Relaxed structures from a DFT study of N on O's site in amorphous In-Ga oxide (In:Ga = 2:1)

They can include metastable forms and reference structures, such as a clean host or a free molecule. Learned potentials proposed many of the starting structures, and made any amorphous part.

A periodic cell (Ga24In48NO107, charge +1), relaxed in r2SCAN:
180
Lattice="13.2524 0 0 0 13.2524 0 0 0 13.2524" pbc="T T T"
O 13.134 0.969 0.127
O 9.765 6.656 0.119
O 6.708 10.91 0.133
O 10.463 2.389 0.544
O 11.974 4.677 0.525
Ga 12.266 2.723 0.604
Ga 0.543 5.284 0.628
O 11.787 11.267 0.577
In 4.111 0.283 0.774
Ga 10.109 4.856 0.751
Ga 3.828 7.543 0.817
O 4.879 9.087 0.801
O 9.517 9.499 0.832
O 1.785 3.949 0.869
O 1.195 10.15 0.857
O 3.343 11.664 1.018
Ga 12.462 12.85 1.116
O 7.348 6.886 1.219
O 8.433 12.786 1.228
O 2.744 1.686 1.441
O 4.514 5.963 1.423
In 3.744 3.945 1.567
In 9.934 11.296 1.797
O 7.566 2.547 1.908
In 9.167 7.751 1.923
In 9.367 1.258 2.047
In 0.81 8.352 2.019
Ga 1.817 11.396 2.025
O 0.826 6.259 2.118
In 6.624 11.432 2.162
O 12.886 2.562 2.345
O 2.937 8.278 2.336
O 5.44 13.216 2.345
Ga 6.005 6.544 2.405
O 11.105 13.194 2.357
O 9.659 5.285 2.458
O 0.557 12.734 2.476
O 11.297 7.791 2.688
In 1.399 1.596 3.052
O 4.606 3.09 3.216
O 8.287 10.697 3.183
In 6.191 1.66 3.392
Ga 4.244 9.162 3.372
In 8.247 4.225 3.546
O 5.712 7.952 3.539
O 6.367 5.179 3.586
O 5.246 10.7 3.555
O 2.592 10.925 3.573
O 10.042 2.664 3.687
O 0.227 9.483 3.71
O 10.965 10.817 3.719
Ga 11.866 2.944 3.863
O 8.835 7.56 3.928
Ga 11.689 9.107 3.936
O 8.791 0.34 4.013
In 1.09 5.168 3.955
In 12.289 12.488 4.101
In 10.721 6.246 4.166
In 4.069 12.366 4.173
O 12.24 4.706 4.256
O 3.329 5.569 4.304
O 2.639 0.649 4.413
O 1.555 3.199 4.462
Ga 4.842 4.502 4.457
O 12.444 1.323 4.743
O 7.446 2.718 4.768
In 9.036 11.674 4.81
O 5.587 0.331 4.865
O 0.895 6.954 4.986
Ga 9.011 1.816 5.085
In 7.232 8.077 5.06
O 9.356 5.018 5.235
O 3.603 8.912 5.173
In 1.591 10.266 5.278
O 11.35 8.022 5.465
In 2.837 7.043 5.727
O 0.12 11.774 5.719
In 2.983 2.243 5.752
O 4.648 3.493 5.946
O 3.226 11.537 6.14
O 6.713 6.292 6.206
O 6.578 9.607 6.249
N 10.389 11.507 6.523
Ga 8.523 5.862 6.595
O 7.965 12.43 6.569
O 9.767 1.645 6.737
In 13.141 7.561 6.749
In 6.093 0.253 6.787
In 12.798 1.44 6.782
O 8.8 7.668 6.834
In 4.562 9.986 6.753
O 9.439 10.309 6.788
O 1.492 8.942 6.941
Ga 10.325 8.642 7.078
O 4.127 1.121 7.27
O 1.532 1.485 7.345
O 12.142 3.325 7.413
O 3.931 6.614 7.423
Ga 7.48 10.795 7.411
O 1.31 5.864 7.458
Ga 9.77 13.103 7.477
In 12.387 11.393 7.592
Ga 5.715 6.403 7.75
O 12.045 9.164 7.738
O 5.669 11.654 7.663
In 2.702 12.855 7.671
O 6.882 1.797 7.831
O 11.861 6.195 7.835
O 11.698 0.164 7.905
In 5.109 2.988 7.965
Ga 13.089 4.838 7.951
O 9.156 4.993 8.123
In 10.226 3.121 8.259
O 3.141 3.847 8.307
O 6.102 4.754 8.446
O 1.153 11.57 8.56
Ga 2.795 5.719 8.669
O 3.929 9.727 8.729
In 1.809 9.551 9.01
O 6.077 7.576 9.108
O 10.05 8.242 9.113
O 7.379 10.244 9.151
O 9.067 13.196 9.156
In 1.805 2.644 9.293
O 11.227 11.023 9.331
In 10.488 6.142 9.487
O 0.549 4.318 9.572
O 3.549 12.674 9.64
In 7.444 1.166 9.749
O 8.763 2.849 9.736
In 7.638 4.608 9.741
O 2.316 7.6 9.683
In 7.938 8.331 9.691
Ga 11.531 9.271 9.71
In 5.34 11.097 9.693
O 5.515 2.416 10.097
O 0.819 1.078 10.191
O 3.846 5.725 10.243
O 11.019 4.087 10.303
O 0.02 9.056 10.342
O 8.553 6.368 10.496
In 4.409 7.768 10.514
In 10.519 12.48 10.513
In 1.643 12.423 10.637
O 6.273 12.794 10.575
O 12.011 6.46 10.912
In 4.484 0.832 10.979
O 11.012 1.162 11.035
O 2.965 2.761 11.073
Ga 12.735 4.6 11.085
In 4.598 4.104 11.193
In 1.097 7.451 11.386
O 4.88 9.85 11.355
O 1.886 10.495 11.366
O 12.841 12.288 11.416
Ga 12.75 1.001 11.473
O 6.636 4.52 11.593
O 10.943 9.354 11.616
In 9.804 2.733 11.671
O 7.906 8.862 11.78
O 8.075 1.482 11.921
O 9.191 11.704 11.895
O 13.083 2.959 12.076
O 0.847 5.531 12.1
O 5.785 7.386 12.11
O 2.811 0.31 12.219
Ga 9.284 9.942 12.313
In 13.065 10.332 12.354
In 7.586 6.286 12.454
O 2.876 7.927 12.527
In 7.417 12.734 12.526
In 11.364 7.53 12.574
Ga 6.175 9.213 12.65
O 5.697 0.828 12.838
In 1.893 2.234 12.78
O 8.795 4.239 12.87
In 3.261 10.099 12.876
In 6.864 2.802 13.113
O 4.823 3.38 13.185
O 13.197 8.163 13.167

A periodic cell (Ga24In48NO107, charge +1), relaxed in HSE06:
180
Lattice="13.2524 0 0 0 13.2524 0 0 0 13.2524" pbc="T T T"
O 13.135 0.966 0.123
O 9.789 6.681 0.129
O 6.693 10.933 0.139
O 10.465 2.338 0.521
Ga 12.253 2.709 0.603
O 11.97 4.659 0.554
Ga 0.538 5.274 0.636
O 11.784 11.275 0.576
Ga 10.112 4.889 0.749
In 4.11 0.276 0.762
O 1.808 3.962 0.844
Ga 3.849 7.555 0.84
O 4.887 9.096 0.782
O 9.485 9.526 0.849
O 1.192 10.145 0.877
O 3.324 11.67 0.996
Ga 12.464 12.852 1.115
O 7.365 6.858 1.216
O 8.453 12.79 1.218
O 2.75 1.688 1.41
O 4.529 5.974 1.438
In 3.762 3.96 1.528
In 9.944 11.307 1.811
O 7.562 2.528 1.89
In 9.164 7.765 1.92
In 9.372 1.257 2.044
In 0.842 8.351 2.01
Ga 1.821 11.398 2.026
O 0.829 6.261 2.122
In 6.632 11.448 2.164
O 12.896 2.549 2.34
O 2.96 8.288 2.349
O 5.443 13.224 2.326
Ga 6.029 6.538 2.415
O 11.116 13.194 2.359
O 9.649 5.275 2.459
O 0.561 12.738 2.469
O 11.262 7.793 2.71
In 1.427 1.619 3.022
O 4.612 3.109 3.176
O 8.294 10.746 3.193
In 6.178 1.67 3.371
Ga 4.263 9.158 3.39
O 5.728 7.953 3.538
O 5.231 10.714 3.531
In 8.246 4.232 3.551
O 6.365 5.175 3.602
O 2.577 10.947 3.585
O 10.052 2.671 3.676
O 0.247 9.421 3.72
O 10.996 10.823 3.716
Ga 11.875 2.944 3.852
O 8.802 7.556 3.912
Ga 11.701 9.106 3.942
O 8.847 0.343 4.017
In 1.085 5.171 3.963
In 12.306 12.509 4.089
O 12.238 4.71 4.234
In 10.71 6.25 4.155
In 4.063 12.372 4.172
O 3.325 5.576 4.322
O 2.652 0.67 4.378
O 1.565 3.204 4.444
Ga 4.821 4.492 4.444
O 7.458 2.703 4.733
O 5.593 0.329 4.839
O 12.429 1.331 4.76
In 9.059 11.695 4.814
Ga 9.031 1.825 5.072
O 0.908 6.905 5.055
In 7.233 8.07 5.073
O 9.353 5.033 5.227
O 3.612 8.912 5.184
In 1.584 10.269 5.278
O 11.356 8.025 5.472
In 2.85 7.049 5.734
O 0.092 11.741 5.702
In 2.961 2.227 5.754
O 4.624 3.473 5.928
O 3.219 11.552 6.131
O 6.728 6.305 6.234
O 6.572 9.608 6.237
N 10.354 11.48 6.542
Ga 8.536 5.869 6.597
O 7.958 12.426 6.552
O 9.746 1.66 6.743
In 4.567 10.018 6.737
In 6.087 0.246 6.758
In 12.791 1.462 6.788
In 13.136 7.561 6.771
O 8.819 7.668 6.825
O 9.442 10.319 6.85
O 1.474 8.949 6.94
Ga 10.327 8.647 7.087
O 4.115 1.105 7.242
O 1.521 1.479 7.347
O 12.131 3.333 7.428
O 3.934 6.584 7.419
Ga 7.479 10.793 7.398
O 1.301 5.875 7.543
Ga 9.767 13.11 7.463
In 12.373 11.395 7.583
O 12.036 9.166 7.75
O 5.677 11.666 7.652
In 2.702 12.847 7.679
O 6.849 1.771 7.831
Ga 5.717 6.39 7.765
O 11.693 0.161 7.861
In 5.102 2.97 7.946
O 11.858 6.2 7.854
Ga 13.077 4.842 7.991
O 9.155 4.994 8.125
In 10.219 3.128 8.267
O 3.139 3.81 8.312
O 6.094 4.733 8.452
O 1.154 11.566 8.558
Ga 2.82 5.674 8.661
O 3.92 9.785 8.687
In 1.821 9.556 9.003
O 6.072 7.561 9.123
O 10.041 8.248 9.132
O 7.35 10.224 9.13
O 9.059 13.198 9.14
In 1.799 2.633 9.312
O 11.265 11.04 9.353
In 10.467 6.146 9.489
O 0.524 4.275 9.593
O 3.538 12.683 9.639
In 7.434 1.159 9.738
O 8.75 2.843 9.726
In 7.637 4.602 9.737
O 2.373 7.663 9.743
In 7.927 8.337 9.709
Ga 11.534 9.279 9.718
In 5.344 11.092 9.678
O 5.493 2.397 10.084
O 0.824 1.072 10.213
O 3.836 5.704 10.245
O 11 4.068 10.3
O 0.02 9.034 10.346
O 8.532 6.365 10.495
In 4.424 7.739 10.536
In 10.485 12.479 10.499
In 1.647 12.417 10.644
O 6.27 12.789 10.567
O 11.96 6.431 10.914
In 4.491 0.815 10.976
O 11.011 1.14 11.032
O 2.955 2.776 11.081
Ga 12.714 4.594 11.094
In 4.609 4.08 11.174
O 4.878 9.843 11.338
In 1.127 7.479 11.41
O 1.88 10.5 11.392
O 12.874 12.28 11.44
Ga 12.745 0.978 11.48
O 6.646 4.506 11.582
O 10.939 9.358 11.626
In 9.802 2.717 11.665
O 7.903 8.894 11.776
O 8.064 1.482 11.907
O 9.175 11.704 11.878
O 13.077 2.961 12.09
O 0.798 5.571 12.11
O 5.806 7.39 12.108
O 2.825 0.321 12.207
Ga 9.289 9.951 12.326
In 13.073 10.338 12.37
In 7.578 6.262 12.454
In 11.377 7.536 12.55
In 7.417 12.737 12.528
O 2.876 7.928 12.571
Ga 6.177 9.232 12.637
O 5.693 0.821 12.83
In 1.886 2.232 12.767
O 8.822 4.24 12.864
In 3.269 10.095 12.872
In 6.869 2.785 13.108
O 4.854 3.4 13.17
O 13.191 8.182 13.164

A periodic cell (Ga24In48NO107, net moment 1 μB), relaxed in r2SCAN:
180
Lattice="13.2524 0 0 0 13.2524 0 0 0 13.2524" pbc="T T T"
O 9.821 6.76 0.055
O 13.143 0.932 0.179
O 6.655 10.933 0.162
O 10.478 2.22 0.544
Ga 12.242 2.691 0.636
O 11.97 4.623 0.574
Ga 0.527 5.257 0.618
Ga 10.156 5.009 0.722
O 11.751 11.379 0.723
In 4.08 0.248 0.813
Ga 3.791 7.533 0.83
O 4.844 9.081 0.798
O 1.765 3.922 0.908
O 9.435 9.578 0.872
O 1.118 10.147 0.906
O 3.274 11.639 1.039
O 7.377 6.843 1.236
O 8.406 12.8 1.277
Ga 12.429 12.936 1.315
O 4.485 5.941 1.418
O 2.727 1.66 1.495
In 3.716 3.899 1.606
In 9.19 7.784 1.897
In 0.721 8.314 1.946
In 9.902 11.33 1.884
O 7.56 2.562 1.952
In 9.34 1.267 2.106
O 0.796 6.239 2.11
Ga 1.759 11.383 2.081
In 6.595 11.43 2.194
O 2.863 8.268 2.309
O 12.872 2.51 2.37
O 9.653 5.341 2.445
Ga 5.98 6.532 2.374
O 5.406 13.205 2.395
O 11.06 13.234 2.548
O 11.32 7.78 2.633
O 0.547 12.731 2.608
In 1.375 1.538 3.13
O 4.659 3.074 3.228
O 8.233 10.723 3.228
Ga 4.126 9.185 3.371
In 6.242 1.62 3.459
O 5.616 7.959 3.468
In 8.25 4.285 3.58
O 6.363 5.241 3.639
O 5.24 10.655 3.601
O 2.627 10.867 3.573
O 10.034 2.685 3.737
O 0.231 9.432 3.696
O 10.915 10.766 3.775
Ga 11.867 2.93 3.883
In 1.105 5.151 3.94
O 8.842 7.659 3.93
Ga 11.689 9.104 3.867
O 8.65 0.372 4.08
In 10.782 6.227 4.097
O 12.262 4.693 4.224
In 4.092 12.341 4.224
O 3.322 5.554 4.305
In 12.117 12.521 4.362
O 2.694 0.638 4.457
O 1.609 3.192 4.471
Ga 4.841 4.487 4.452
O 12.54 1.391 4.792
O 7.442 2.794 4.807
O 5.659 0.262 4.919
In 7.155 8.224 4.883
In 9.007 11.649 4.893
O 0.855 6.903 5.034
Ga 8.987 1.85 5.134
O 9.386 5.141 5.231
O 3.492 8.859 5.182
In 1.586 10.212 5.265
O 11.334 7.985 5.376
In 3.018 2.232 5.785
In 2.797 6.962 5.788
O 0.251 11.757 5.752
O 4.659 3.509 5.963
O 3.224 11.511 6.157
N 10.786 12.219 6.152
O 6.949 6.542 6.288
O 6.388 9.444 6.307
O 8.983 9.937 6.251
Ga 8.656 5.903 6.698
Ga 10.233 8.725 6.75
O 8.046 12.358 6.703
In 12.846 1.508 6.826
O 9.758 1.743 6.781
In 13.081 7.596 6.755
In 4.455 9.919 6.8
In 6.132 0.177 6.855
O 1.4 8.955 6.993
O 4.17 1.094 7.284
Ga 7.471 10.621 7.339
O 1.582 1.487 7.388
O 12.201 3.374 7.431
O 4.022 6.62 7.423
O 1.435 5.847 7.469
Ga 9.767 13.205 7.466
O 9.257 7.433 7.603
O 11.811 9.204 7.644
In 12.422 11.516 7.572
O 5.678 11.57 7.664
In 2.722 12.837 7.688
O 11.967 6.189 7.831
Ga 5.821 6.481 7.754
O 6.906 1.757 7.858
In 5.165 2.984 7.969
Ga 13.199 4.848 7.965
O 11.747 0.312 8.051
O 9.211 4.845 8.137
O 6.194 4.772 8.346
In 10.331 3.05 8.407
O 3.212 3.82 8.361
O 1.149 11.583 8.595
Ga 2.895 5.706 8.694
O 3.889 9.727 8.785
In 1.783 9.527 9.05
O 7.459 10.179 9.114
O 6.106 7.596 9.172
O 11.139 11.092 9.188
O 9.119 13.241 9.165
In 1.86 2.616 9.337
In 10.487 6.162 9.364
O 0.611 4.283 9.588
Ga 11.537 9.373 9.621
In 7.642 4.545 9.74
O 2.355 7.566 9.723
In 8.031 8.282 9.726
In 5.402 11.054 9.697
O 3.544 12.662 9.664
In 7.463 1.142 9.79
O 8.768 2.806 9.816
O 10.199 8.172 9.976
O 5.526 2.405 10.109
O 13.249 8.98 10.167
O 0.839 1.076 10.258
O 11.045 4.028 10.309
O 3.941 5.702 10.257
O 8.522 6.28 10.495
In 10.544 12.483 10.533
In 4.425 7.758 10.55
O 6.274 12.778 10.588
In 1.627 12.403 10.657
O 12.087 6.355 10.828
In 4.48 0.812 11
O 11.021 1.178 11.031
O 2.986 2.73 11.136
Ga 12.76 4.556 11.076
In 4.613 4.072 11.244
In 1.044 7.433 11.376
O 4.877 9.852 11.371
O 1.788 10.473 11.417
O 12.781 12.284 11.395
Ga 12.741 0.985 11.521
O 6.659 4.47 11.635
In 9.806 2.713 11.738
O 11.065 9.728 11.745
O 7.926 8.91 11.816
O 9.137 11.778 11.875
O 8.051 1.485 11.988
O 13.086 2.933 12.116
O 0.884 5.494 12.109
O 5.808 7.388 12.146
O 2.803 0.276 12.248
In 11.23 7.674 12.165
Ga 9.283 10.035 12.348
In 7.596 6.263 12.45
O 2.843 7.92 12.537
In 12.989 10.408 12.492
In 7.39 12.752 12.577
Ga 6.178 9.221 12.672
In 1.873 2.192 12.826
O 5.66 0.81 12.87
O 8.861 4.257 12.921
In 3.225 10.084 12.883
O 13.084 8.165 13.063
In 6.856 2.795 13.167
O 4.825 3.37 13.236

A periodic cell (Ga24In48NO107, net moment 1 μB), relaxed in HSE06:
180
Lattice="13.2524 0 0 0 13.2524 0 0 0 13.2524" pbc="T T T"
O 9.832 6.745 0.075
O 13.123 0.929 0.21
O 6.625 10.962 0.179
O 10.462 2.269 0.577
Ga 12.241 2.685 0.642
O 11.964 4.619 0.597
Ga 0.514 5.26 0.601
Ga 10.14 4.973 0.723
O 11.728 11.373 0.74
In 4.069 0.25 0.799
O 1.826 3.984 0.798
O 4.854 9.091 0.791
Ga 3.826 7.541 0.87
O 9.421 9.577 0.909
O 1.109 10.136 0.942
O 3.255 11.644 1.008
O 7.382 6.819 1.231
O 8.431 12.811 1.26
Ga 12.43 12.919 1.331
O 4.507 5.948 1.442
O 2.725 1.688 1.46
In 3.74 3.91 1.552
O 7.552 2.545 1.942
In 9.181 7.767 1.896
In 9.889 11.336 1.901
In 0.785 8.304 1.974
In 9.346 1.264 2.114
O 0.809 6.23 2.106
Ga 1.769 11.388 2.082
In 6.585 11.452 2.2
O 2.899 8.27 2.341
O 12.903 2.533 2.372
O 9.635 5.317 2.441
Ga 6.005 6.524 2.393
O 5.39 13.218 2.378
O 11.286 7.766 2.64
O 0.564 12.738 2.601
O 11.072 13.234 2.561
In 1.397 1.554 3.104
O 4.653 3.104 3.191
O 8.225 10.777 3.232
In 6.209 1.642 3.435
Ga 4.146 9.184 3.407
O 5.637 7.963 3.473
In 8.238 4.268 3.565
O 5.226 10.675 3.594
O 2.622 10.879 3.581
O 10.046 2.684 3.728
O 6.358 5.233 3.661
O 0.242 9.385 3.708
Ga 11.691 9.103 3.845
O 10.923 10.767 3.775
Ga 11.876 2.936 3.873
O 8.812 7.651 3.924
In 1.1 5.156 3.955
O 8.71 0.368 4.09
In 10.768 6.22 4.083
O 12.258 4.703 4.208
In 4.084 12.356 4.223
O 3.306 5.567 4.343
O 2.715 0.669 4.422
Ga 4.81 4.488 4.447
In 12.098 12.537 4.376
O 1.607 3.195 4.466
O 12.517 1.402 4.811
O 7.447 2.77 4.774
O 5.678 0.256 4.881
In 7.15 8.202 4.906
In 9.005 11.659 4.902
Ga 9.005 1.858 5.124
O 0.86 6.87 5.087
O 9.382 5.114 5.198
O 3.5 8.86 5.203
In 1.581 10.229 5.266
O 11.337 7.997 5.356
O 0.225 11.742 5.74
In 2.991 2.225 5.796
In 2.792 6.973 5.822
O 4.642 3.485 5.946
O 3.213 11.539 6.143
N 10.786 12.225 6.171
O 6.958 6.534 6.306
O 6.391 9.459 6.291
O 8.982 9.964 6.264
Ga 8.663 5.873 6.659
In 13.06 7.644 6.739
Ga 10.244 8.756 6.722
O 8.048 12.374 6.696
In 6.13 0.184 6.814
In 12.839 1.56 6.83
O 9.74 1.778 6.791
In 4.467 9.965 6.772
O 1.398 8.96 6.981
O 4.16 1.076 7.252
Ga 7.462 10.642 7.331
O 1.568 1.482 7.398
O 12.203 3.42 7.429
O 4.042 6.571 7.417
O 1.475 5.837 7.522
O 9.321 7.39 7.489
Ga 9.766 13.245 7.458
O 11.806 9.262 7.618
O 5.683 11.598 7.639
In 12.435 11.56 7.582
In 2.73 12.833 7.706
O 6.882 1.737 7.848
O 12.008 6.239 7.842
Ga 5.834 6.462 7.766
In 5.169 2.965 7.95
O 11.742 0.35 8.028
Ga 13.21 4.881 7.992
O 9.229 4.863 8.143
In 10.346 3.074 8.428
O 3.218 3.75 8.365
O 6.191 4.755 8.37
O 1.16 11.585 8.598
Ga 2.951 5.618 8.666
O 3.872 9.819 8.728
In 1.794 9.53 9.035
O 7.4 10.198 9.103
In 10.405 6.333 9.239
O 6.087 7.601 9.169
O 9.109 13.244 9.155
O 11.27 11.131 9.266
In 1.831 2.599 9.361
O 0.592 4.265 9.603
Ga 11.556 9.378 9.619
In 7.668 4.558 9.74
In 5.383 11.072 9.677
O 3.535 12.675 9.676
In 7.445 1.146 9.776
O 8.744 2.802 9.8
O 2.446 7.66 9.788
In 7.956 8.342 9.797
O 10.092 8.321 9.822
O 5.517 2.38 10.096
O 0 8.863 10.1
O 0.834 1.057 10.296
O 11.079 3.786 10.349
O 3.909 5.672 10.265
O 8.492 6.327 10.473
In 10.474 12.464 10.53
In 4.451 7.723 10.57
O 6.273 12.778 10.58
In 1.639 12.376 10.682
O 11.816 6.244 10.795
In 4.486 0.804 11.007
O 2.993 2.727 11.126
Ga 12.688 4.525 11.056
O 11 1.053 11.187
In 4.635 4.044 11.214
In 1.137 7.5 11.403
O 4.883 9.849 11.355
O 1.787 10.424 11.424
O 12.875 12.242 11.475
Ga 12.746 0.925 11.563
O 6.665 4.476 11.604
In 9.808 2.671 11.733
O 11.09 9.616 11.776
O 7.919 8.928 11.855
O 9.121 11.714 11.873
O 8.044 1.469 11.977
O 13.11 2.927 12.148
O 0.713 5.594 12.078
O 5.831 7.396 12.139
O 2.811 0.286 12.244
In 11.314 7.585 12.233
In 7.598 6.244 12.447
Ga 9.327 9.987 12.378
In 12.98 10.398 12.549
O 2.86 7.913 12.603
In 7.393 12.74 12.574
Ga 6.176 9.243 12.675
In 1.867 2.202 12.798
O 5.655 0.798 12.865
O 8.848 4.246 12.901
In 3.243 10.077 12.871
O 13.13 8.17 13.069
In 6.878 2.788 13.153
O 4.873 3.391 13.212

A periodic cell (Ga24In48NO107, charge -1), relaxed in r2SCAN:
180
Lattice="13.2524 0 0 0 13.2524 0 0 0 13.2524" pbc="T T T"
O 9.835 6.747 0.046
O 13.126 0.941 0.219
O 6.666 10.923 0.202
O 10.448 2.354 0.612
O 11.985 4.638 0.556
Ga 0.533 5.257 0.591
Ga 12.247 2.696 0.65
Ga 10.161 4.974 0.712
In 4.076 0.242 0.817
Ga 3.802 7.524 0.835
O 4.851 9.069 0.8
O 11.754 11.357 0.75
O 1.784 3.935 0.877
O 9.433 9.59 0.893
O 1.139 10.138 0.888
O 3.282 11.629 1.014
O 7.377 6.856 1.224
O 8.426 12.79 1.28
Ga 12.442 12.913 1.334
O 4.512 5.945 1.425
O 2.728 1.664 1.488
In 3.721 3.91 1.598
O 7.556 2.555 1.93
In 9.206 7.769 1.875
In 0.75 8.305 1.922
In 9.918 11.327 1.936
In 9.345 1.267 2.116
O 0.827 6.237 2.081
Ga 1.773 11.381 2.068
In 6.657 11.439 2.244
O 2.89 8.26 2.321
O 12.881 2.545 2.386
O 9.658 5.344 2.426
Ga 6 6.553 2.393
O 5.416 13.19 2.389
O 11.078 0 2.558
O 11.336 7.787 2.618
O 0.578 12.73 2.597
In 1.37 1.542 3.126
O 4.669 3.07 3.203
O 8.288 10.75 3.304
In 6.24 1.615 3.434
Ga 4.162 9.183 3.377
O 5.666 7.978 3.497
O 2.66 10.857 3.546
In 8.257 4.287 3.557
O 6.371 5.239 3.633
O 5.268 10.661 3.624
O 10.038 2.692 3.731
O 0.27 9.395 3.671
Ga 11.724 9.11 3.847
O 10.982 10.778 3.782
Ga 11.869 2.956 3.905
In 1.113 5.157 3.917
O 8.862 7.632 3.909
O 8.654 0.36 4.07
In 10.777 6.24 4.084
O 12.272 4.727 4.194
In 4.094 12.341 4.225
O 3.351 5.555 4.269
O 1.66 3.215 4.427
Ga 4.856 4.467 4.438
In 12.087 12.603 4.424
O 2.68 0.629 4.451
O 12.595 1.45 4.819
O 7.41 2.808 4.761
O 5.616 0.308 4.921
In 7.231 8.261 4.926
O 0.89 6.904 5.029
In 9.143 11.632 4.997
Ga 8.95 1.855 5.104
O 9.402 5.119 5.207
O 3.481 8.846 5.18
In 1.607 10.187 5.226
O 11.362 7.991 5.364
O 0.267 11.714 5.694
In 2.992 2.219 5.785
In 2.837 6.924 5.771
O 4.631 3.513 5.959
O 3.215 11.502 6.146
O 8.893 9.795 6.206
N 10.843 12.363 6.216
O 7.006 6.524 6.299
O 6.335 9.382 6.36
Ga 8.689 5.817 6.708
In 13.105 7.614 6.737
Ga 10.217 8.676 6.73
O 8.006 12.297 6.678
In 6.134 0.148 6.841
O 9.605 1.841 6.765
In 4.419 9.906 6.816
In 12.738 1.491 6.892
O 1.366 9.007 7.005
O 4.132 1.084 7.275
O 12.233 3.464 7.3
Ga 7.436 10.599 7.329
O 1.513 1.458 7.387
O 4.056 6.608 7.416
In 12.372 11.378 7.435
Ga 9.822 0.098 7.475
O 1.479 5.858 7.452
O 9.323 7.345 7.6
O 11.764 9.225 7.639
Ga 5.858 6.468 7.746
O 5.641 11.559 7.669
In 2.678 12.83 7.669
O 12.025 6.239 7.844
O 6.862 1.733 7.859
Ga 13.229 4.863 7.922
In 5.152 2.971 7.956
O 9.28 4.776 8.152
O 6.211 4.752 8.345
O 11.441 0.934 8.39
O 3.204 3.802 8.365
In 10.455 2.934 8.476
O 1.089 11.598 8.562
Ga 2.917 5.694 8.68
O 3.874 9.719 8.806
In 1.765 9.551 9.072
O 7.441 10.165 9.112
O 9.011 13.16 9.121
O 6.11 7.582 9.174
O 11.262 11.178 9.211
In 1.827 2.599 9.324
In 10.487 6.188 9.31
O 0.59 4.275 9.564
Ga 11.519 9.422 9.641
O 3.512 12.656 9.65
In 7.693 4.512 9.713
O 2.358 7.579 9.72
In 5.395 11.049 9.699
In 7.435 1.135 9.791
O 8.781 2.759 9.832
In 8.014 8.282 9.761
O 10.182 8.21 9.952
O 5.509 2.381 10.103
O 13.225 8.962 10.153
O 0.809 1.072 10.273
O 3.935 5.701 10.252
O 11.058 3.949 10.375
O 8.532 6.275 10.48
In 4.428 7.758 10.54
In 10.463 12.528 10.483
In 1.612 12.392 10.648
O 6.245 12.768 10.605
O 12.044 6.33 10.801
In 4.456 0.799 10.995
O 2.976 2.721 11.115
Ga 12.75 4.538 11.067
In 4.613 4.058 11.211
O 10.964 1.077 11.296
In 1.048 7.439 11.362
O 4.895 9.846 11.38
O 1.814 10.434 11.37
O 12.852 12.266 11.456
Ga 12.734 0.951 11.559
O 6.657 4.454 11.592
O 11.059 9.73 11.745
In 9.784 2.715 11.764
O 7.935 8.906 11.841
O 9.099 11.763 11.845
O 8.034 1.473 12.008
O 13.104 2.921 12.13
O 0.868 5.501 12.078
O 5.817 7.383 12.131
In 11.223 7.663 12.136
O 2.791 0.269 12.248
In 7.594 6.234 12.441
Ga 9.284 10.046 12.373
In 12.984 10.4 12.503
O 2.84 7.906 12.55
In 7.375 12.743 12.594
Ga 6.19 9.213 12.691
In 1.873 2.191 12.816
O 5.643 0.812 12.871
O 8.821 4.284 12.916
In 3.233 10.071 12.866
O 13.08 8.164 13.041
In 6.838 2.794 13.157
O 4.817 3.387 13.216
